Relaxed surfaces of Ba3Bi4O12 (Im-3)

Miller indices refer to the conventional cell with roughly a = 8.6 Å. A slab's termination, or an adsorbate's site, needn't be the most stable one. Unless it was free, the lattice is the bulk crystal's, which may come from another functional.

A (100) slab (9 Ba, 12 Bi and 36 O atoms), relaxed in PBEsol with the first 27 atoms held:
57
Lattice="8.5415 0 0 0 8.5415 0 0 0 28.616" pbc="T T F"
O 4.271 1.925 12.175
Bi 2.135 2.135 12.173
Bi 6.406 2.135 12.173
O 0 2.345 12.171
O 0 6.196 12.171
Bi 2.135 6.406 12.173
Bi 6.406 6.406 12.173
O 4.271 6.616 12.175
O 2.133 4.271 12.383
O 6.408 4.271 12.383
Ba 4.271 0 14.308
O 2.345 2.137 14.308
O 6.196 2.137 14.308
Ba 0 4.271 14.308
Ba 4.271 4.271 14.308
O 2.345 6.404 14.308
O 6.196 6.404 14.308
O 2.133 4.271 16.233
O 6.408 4.271 16.233
O 4.271 1.925 16.441
Bi 2.135 2.135 16.443
Bi 6.406 2.135 16.443
O 0 2.345 16.445
O 0 6.196 16.445
Bi 2.135 6.406 16.443
Bi 6.406 6.406 16.443
O 4.271 6.616 16.441
Bi 2.114 2.12 7.831
Bi 6.434 2.106 7.827
Bi 2.249 6.553 7.841
O 8.535 2.938 7.934
Bi 6.286 6.539 7.854
O 1.723 0.001 7.993
O 6.825 8.526 7.988
O 4.271 1.951 8.144
O 4.268 6.854 8.217
O 1.709 6.273 9.79
O 6.815 6.273 9.81
O 1.913 2.132 9.953
O 6.624 2.12 9.952
Ba 4.271 0.242 10.088
Ba 0 0.038 10.163
Ba 8.54 4.181 10.203
O 2.145 0.017 11.905
O 6.396 0.013 11.911
O 6.387 8.525 16.618
O 2.16 8.522 16.654
Ba 8.49 8.448 18.402
Ba 8.533 4.437 18.454
O 1.867 6.402 18.495
O 6.628 6.421 18.495
Ba 4.338 8.167 18.622
O 6.863 2.145 18.716
O 1.597 2.225 18.795
O 6.338 1.139 19.48
O 2.137 1.282 19.745
O 3.342 1.585 20.193

A (100) slab (9 Ba, 12 Bi and 36 O atoms), relaxed in PBEsol with the first 19 atoms held:
57
Lattice="8.5415 0 0 0 8.5415 0 0 0 26.6868" pbc="T T F"
O 2.133 4.271 12.171
O 6.408 4.271 12.171
O 4.271 1.925 12.379
Bi 2.135 2.135 12.381
Bi 6.406 2.135 12.381
O 0 2.345 12.383
O 0 6.196 12.383
Bi 2.135 6.406 12.381
Bi 6.406 6.406 12.381
O 4.271 6.616 12.379
O 2.137 0 12.591
O 6.404 0 12.591
Ba 0 0 14.516
Ba 4.271 0 14.516
O 1.925 2.133 14.516
O 6.616 2.133 14.516
Ba 0 4.271 14.516
O 1.925 6.408 14.516
O 6.616 6.408 14.516
O 2.32 0 8.007
O 6.221 0 8.007
O 0 2.302 8.106
O 0 6.239 8.106
Bi 2.111 2.103 8.168
Bi 6.431 2.103 8.168
O 4.271 2.181 8.202
Bi 2.111 6.438 8.168
O 4.271 6.361 8.202
Bi 6.431 6.438 8.168
O 2.13 4.271 8.321
O 6.411 4.271 8.321
Ba 4.271 0 10.153
Ba 0 4.271 10.18
Ba 4.271 4.271 10.168
O 2.318 2.128 10.263
O 6.223 2.128 10.263
O 2.318 6.413 10.263
O 6.223 6.413 10.263
O 2.202 0 16.466
O 6.339 0 16.466
O 4.271 1.957 16.485
O 4.271 6.585 16.485
Bi 2.139 2.132 16.64
Bi 6.402 2.132 16.64
Bi 2.139 6.409 16.64
Bi 6.402 6.409 16.64
O 0 2.299 16.659
O 2.017 4.271 16.665
O 6.524 4.271 16.665
O 0 6.242 16.659
Ba 4.271 4.271 18.425
Ba 4.271 0 18.521
Ba 0 4.271 18.528
O 2.416 2.263 18.662
O 6.125 2.263 18.662
O 2.416 6.278 18.662
O 6.125 6.278 18.662

A (211) slab (9 Ba, 12 Bi and 36 O atoms), relaxed in PBEsol with the first 25 atoms held:
57
Lattice="7.3971 0 0 0 12.0794 0 0 0 26.2611" pbc="T T F"
O 5.054 11.932 11.301
Bi 1.233 3.02 11.387
Ba 4.931 3.02 11.387
Bi 1.233 9.06 11.387
Ba 4.931 9.06 11.387
O 4.809 6.187 11.474
O 7.275 1.511 12.088
O 7.277 4.381 12.346
O 7.275 10.421 12.343
O 0.12 7.551 12.431
O 2.586 8.91 13.046
Bi 6.164 0 13.131
Ba 2.466 6.04 13.131
Bi 6.164 6.04 13.131
O 2.346 3.17 13.216
O 4.811 4.528 13.83
O 5.054 1.658 13.918
O 5.052 7.698 13.915
O 5.054 10.568 14.173
O 0.122 5.893 14.788
Ba 0 3.02 14.874
Bi 3.699 3.02 14.874
Ba 0 9.06 14.874
Bi 3.699 9.06 14.874
O 7.275 0.147 14.961
O 3.581 6.85 7.91
Bi 6.089 3.078 8.067
Ba 2.524 9.233 8.186
O 2.089 11.898 8.266
O 5.106 1.446 8.85
O 4.743 10.578 8.938
O 5.012 4.436 9.155
Bi 3.572 0.037 9.639
O 0.059 2.789 9.592
Ba 7.214 11.883 9.644
Bi 3.666 5.971 9.679
O 0.175 9.205 9.67
O 2.676 7.687 10.485
O 2.605 10.446 10.648
O 2.733 1.648 10.736
O 2.523 4.635 10.765
O 2.256 10.428 15.534
O 2.583 4.705 15.589
O 2.204 7.644 15.646
O 2.228 1.703 15.655
O 5.061 2.74 16.522
Bi 1.353 0.026 16.609
Bi 1.281 5.931 16.576
O 4.639 9.17 16.665
Ba 5.15 11.823 16.682
O 0.162 4.256 17.202
O 0.154 10.547 17.237
O 7.235 1.327 17.614
O 2.827 11.832 17.981
Ba 2.356 9.221 18.061
Bi 6.265 3.031 18.203
O 1.228 6.908 18.291
